Relaxed crystal structures

Cs2LiGaF6 (P-3m1), relaxed in r2SCAN+rVV10:
{"group": "P-3m1", "cell": {"a": 6.154, "c": 5.005}, "sites": [["Cs", "2d", "1/3", "2/3", 0.2259], ["Li", "1a", 0, 0, 0], ["Ga", "1b", 0, 0, 0.5], ["F", "6i", 0.1405, 0.8595, 0.7323]]}

Cs3GaF6 (C2/m), relaxed in r2SCAN+rVV10:
{"group": "C2/m", "cell": {"a": 11.289, "b": 6.462, "c": 6.721, "beta": 124.69}, "sites": [["Cs", "2a", 0, 0, 0], ["Cs", "4i", 0.2453, 0, 0.7426], ["Ga", "2d", 0, 0.5, 0.5], ["F", "4i", 0.3015, 0, 0.2415], ["F", "8j", 0.0349, 0.2924, 0.3393]]}

Cs3GaF6 (Fm-3m), relaxed in r2SCAN+rVV10:
{"group": "Fm-3m", "cell": {"a": 9.317}, "sites": [["Cs", "8c", 0.25, 0.25, 0.25], ["Cs", "4b", 0.5, 0.5, 0.5], ["Ga", "4a", 0, 0, 0], ["F", "24e", 0.2033, 0, 0]]}

Na3GaF6 (R-3), relaxed in r2SCAN+rVV10:
{"group": "R-3", "cell": {"a": 5.599, "c": 13.554}, "sites": [["Na", "3a", 0, 0, 0], ["Na", "6c", 0, 0, 0.2734], ["Ga", "3b", 0, 0, 0.5], ["F", "18f", 0.039, 0.2911, 0.5818]]}

Ag2AuGaF6 (P21/c), relaxed in r2SCAN+rVV10:
{"group": "P2_1/n", "cell": {"a": 6.174, "b": 6.525, "c": 6.982, "beta": 103.34}, "sites": [["Ga", "2a", 0, 0, 0], ["Au", "2d", 0, 0, 0.5], ["Ag", "4e", 0.5598, 0.9124, 0.2655], ["F", "4e", 0.1546, 0.0353, 0.2744], ["F", "4e", 0.7318, 0.0966, 0.0516], ["F", "4e", 0.0759, 0.2666, 0.9537]]}

CsAg2GaF6 (R3), relaxed in r2SCAN+rVV10:
{"group": "R3", "cell": {"a": 5.891, "c": 15.533}, "sites": [["Ga", "3a", 0, 0, 0], ["Ag", "3a", 0, 0, 0.5073], ["Ag", "3a", 0, 0, 0.2889], ["Cs", "3a", 0, 0, 0.7595], ["F", "9b", 0.1295, 0.3047, 0.0693], ["F", "9b", 0.9319, 0.7083, 0.9288]]}
